Relaxed surfaces of ReMo11Al8N24 (C2)

Miller indices refer to the conventional cell with roughly a = 8.5 Å, b = 4.9 Å, c = 20.2 Å, beta = 90.0°. A slab's termination, or an adsorbate's site, needn't be the most stable one. Unless it was free, the lattice is the bulk crystal's, which may come from another functional.

A (001) slab with Mo2N6Re beyond the crystal's formula (Al8Mo13N30Re2), relaxed in r2SCAN:
53
Lattice="4.9186 0 0 2.4593 4.2608 0 0 0 37.4753" pbc="T T F"
N 5.729 1.413 7.471
N 3.313 2.913 7.48
N 5.724 4.256 7.471
Re 1.657 0.046 8.624
Mo 4.074 1.433 8.585
Mo 1.65 2.833 8.585
N 5.657 1.418 9.947
N 5.764 4.196 9.947
N 3.333 2.95 9.953
Al 4.92 2.849 11.149
Al 4.913 0.013 11.154
N 4.169 1.429 12.382
N 6.527 2.919 12.382
N 4.058 4.217 12.388
Mo 3.256 0.013 13.69
Mo 5.748 1.453 13.69
Mo 3.29 2.836 13.69
N 1.598 0.075 15.002
N 4.065 1.368 15.001
N 1.712 2.86 15.001
Al 4.918 0.014 16.209
Al 2.458 1.435 16.208
N 3.319 0.075 17.429
N 0.851 1.369 17.429
N 3.205 2.86 17.429
Mo 1.661 0.015 18.738
Mo 4.087 1.454 18.738
Mo 6.546 2.836 18.738
N 5.665 1.43 20.046
N 3.31 2.921 20.046
N 5.778 4.215 20.046
Al 4.918 0.015 21.267
Al 4.918 2.855 21.267
N 4.171 1.43 22.474
N 6.525 2.921 22.474
N 4.057 4.215 22.473
Mo 3.256 0.016 23.785
Mo 5.75 1.454 23.785
Mo 3.289 2.836 23.785
N 1.599 0.073 25.087
N 4.067 1.371 25.093
N 1.71 2.861 25.093
Al 4.913 0.016 26.321
Al 2.461 1.441 26.326
N 3.305 0.094 27.528
N 0.874 1.34 27.523
N 3.198 2.872 27.528
Mo 4.11 1.457 28.891
Mo 6.534 2.857 28.891
Re 4.117 4.244 28.851
N 3.265 0.034 30.004
N 0.853 1.377 29.995
N 3.269 2.877 30.004

A (001) slab with Al2Mo4N12Re2 beyond the crystal's formula (Al18Mo26N60Re4), relaxed in r2SCAN:
108
Lattice="4.9186 0 0 0 8.5216 0 0 0 39.975" pbc="T T F"
Al 4.869 0.008 7.673
N 0.776 1.375 8.605
N 0.806 7.184 8.606
N 3.305 8.516 8.641
N 3.301 2.862 8.711
N 0.802 4.255 8.688
N 3.282 5.684 8.705
Mo 1.65 2.834 9.822
Mo 1.62 5.687 9.822
Re 1.672 0.036 9.883
Mo 4.063 1.449 9.918
Re 4.116 4.292 9.851
Mo 4.099 7.066 9.917
N 0.765 1.424 11.186
N 3.322 2.952 11.206
N 0.847 4.198 11.176
N 3.186 5.663 11.199
N 0.882 7.193 11.189
N 3.303 8.457 11.215
Al 0.003 0.014 12.411
Al 0.01 2.862 12.399
Al 2.452 4.271 12.401
Al 2.456 7.099 12.408
N 4.177 1.43 13.624
N 1.609 2.92 13.629
N 4.063 4.217 13.635
N 1.71 5.688 13.632
N 4.07 7.178 13.628
N 1.599 8.474 13.63
Mo 3.259 0.013 14.935
Mo 0.832 1.453 14.937
Mo 3.293 2.836 14.936
Mo 0.8 4.274 14.94
Mo 3.292 5.713 14.938
Mo 0.832 7.096 14.939
N 1.601 0.075 16.249
N 4.068 1.368 16.247
N 1.716 2.859 16.248
N 4.06 4.335 16.25
N 1.609 5.629 16.25
N 4.173 7.12 16.249
Al 0.002 0.014 17.46
Al 2.461 1.434 17.459
Al 2.461 4.274 17.46
Al 0.002 5.695 17.461
N 3.322 0.075 18.678
N 0.854 1.369 18.678
N 3.208 2.86 18.678
N 0.863 4.336 18.678
N 3.313 5.63 18.678
N 0.749 7.121 18.678
Mo 1.663 0.015 19.987
Mo 4.09 1.454 19.987
Mo 1.631 2.836 19.987
Mo 4.123 4.275 19.987
Mo 1.631 5.714 19.988
Mo 4.09 7.097 19.988
N 0.749 1.43 21.297
N 3.313 2.921 21.297
N 0.863 4.215 21.297
N 3.208 5.691 21.297
N 0.854 7.182 21.297
N 3.322 8.475 21.297
Al 0.002 0.015 22.515
Al 0.002 2.855 22.514
Al 2.461 4.276 22.515
Al 2.461 7.116 22.516
N 4.173 1.43 23.726
N 1.609 2.922 23.725
N 4.06 4.215 23.725
N 1.716 5.692 23.727
N 4.068 7.183 23.728
N 1.601 8.476 23.726
Mo 3.259 0.016 25.04
Mo 0.832 1.455 25.036
Mo 3.292 2.838 25.037
Mo 0.8 4.277 25.035
Mo 3.293 5.714 25.039
Mo 0.832 7.098 25.038
N 1.599 0.077 26.345
N 4.07 1.372 26.347
N 1.71 2.863 26.343
N 4.063 4.333 26.34
N 1.609 5.631 26.346
N 4.177 7.12 26.351
Al 0.003 0.015 27.564
Al 2.456 1.452 27.567
Al 2.452 4.279 27.574
Al 0.01 5.689 27.576
N 3.303 0.094 28.759
N 0.882 1.358 28.786
N 3.186 2.888 28.776
N 0.847 4.353 28.799
N 3.322 5.599 28.769
N 0.765 7.127 28.789
Mo 4.099 1.485 30.058
Re 4.116 4.258 30.124
Mo 4.063 7.102 30.057
Re 1.672 8.514 30.092
Mo 1.62 2.864 30.153
Mo 1.65 5.717 30.153
N 3.305 0.034 31.334
N 3.282 2.866 31.27
N 0.802 4.296 31.287
N 3.301 5.688 31.263
N 0.806 1.367 31.369
N 0.776 7.176 31.37
Al 4.869 0.021 32.302

A (001) slab with Mo4N10Re2 beyond the crystal's formula (Al16Mo26N58Re4), relaxed in r2SCAN:
104
Lattice="4.9186 0 0 0 8.5216 0 0 0 37.4753" pbc="T T F"
N 0.796 1.433 7.474
N 3.301 2.986 7.485
N 0.754 4.32 7.478
N 0.833 7.123 7.484
N 3.269 8.466 7.477
Re 1.649 0.036 8.636
Mo 4.075 1.42 8.576
Mo 1.648 2.845 8.593
Re 4.113 4.288 8.617
Mo 1.57 5.708 8.596
Mo 4.105 7.114 8.601
N 0.732 1.417 9.939
N 3.193 5.68 9.899
N 3.331 2.94 9.961
N 0.843 4.197 9.961
N 0.865 7.201 9.968
N 3.306 8.46 9.959
Al 2.46 4.28 11.144
Al 2.468 7.099 11.143
Al 4.912 0.014 11.163
Al 0 2.848 11.152
N 4.171 1.428 12.383
N 1.61 2.918 12.383
N 4.058 4.219 12.386
N 1.717 5.688 12.379
N 4.068 7.175 12.383
N 1.601 8.476 12.388
Mo 3.257 0.012 13.69
Mo 0.832 1.453 13.691
Mo 3.291 2.836 13.689
Mo 0.799 4.273 13.688
Mo 3.291 5.713 13.691
Mo 0.833 7.095 13.689
N 1.6 0.074 15.001
N 4.067 1.368 15
N 1.714 2.859 15
N 4.06 4.335 15.001
N 1.608 5.628 15
N 4.174 7.12 15
Al 0.001 0.013 16.209
Al 2.461 1.434 16.209
Al 2.461 4.274 16.209
Al 0.002 5.695 16.209
N 3.321 0.075 17.429
N 0.853 1.369 17.429
N 3.208 2.86 17.429
N 0.862 4.336 17.429
N 3.313 5.63 17.429
N 0.749 7.121 17.429
Mo 1.663 0.015 18.738
Mo 4.089 1.454 18.738
Mo 1.63 2.836 18.738
Mo 4.122 4.275 18.738
Mo 1.63 5.715 18.738
Mo 4.089 7.097 18.738
N 0.749 1.43 20.046
N 3.313 2.921 20.047
N 0.862 4.215 20.046
N 3.208 5.691 20.047
N 0.853 7.182 20.047
N 3.321 8.476 20.046
Al 0.001 0.016 21.266
Al 0.002 2.856 21.266
Al 2.461 4.276 21.266
Al 2.461 7.116 21.266
N 4.174 1.431 22.475
N 1.608 2.923 22.476
N 4.06 4.216 22.474
N 1.714 5.691 22.475
N 4.067 7.183 22.475
N 1.6 8.477 22.474
Mo 3.257 0.018 23.786
Mo 0.833 1.455 23.787
Mo 3.291 2.838 23.785
Mo 0.799 4.278 23.788
Mo 3.291 5.715 23.787
Mo 0.832 7.098 23.785
N 1.601 0.074 25.087
N 4.068 1.375 25.093
N 1.717 2.862 25.097
N 4.058 4.331 25.089
N 1.61 5.633 25.093
N 4.171 7.123 25.092
Al 4.912 0.016 26.312
Al 2.468 1.452 26.332
Al 2.46 4.27 26.331
Al 0 5.702 26.323
N 3.306 0.091 27.516
N 0.865 1.35 27.508
N 0.843 4.353 27.515
N 3.331 5.61 27.514
N 0.732 7.134 27.537
N 3.193 2.871 27.576
Re 1.649 8.515 28.839
Mo 4.105 1.436 28.874
Mo 1.57 2.843 28.879
Re 4.113 4.263 28.858
Mo 1.648 5.705 28.882
Mo 4.075 7.131 28.899
N 3.269 0.084 29.998
N 0.833 1.427 29.991
N 0.754 4.23 29.997
N 3.301 5.564 29.991
N 0.796 7.118 30.001
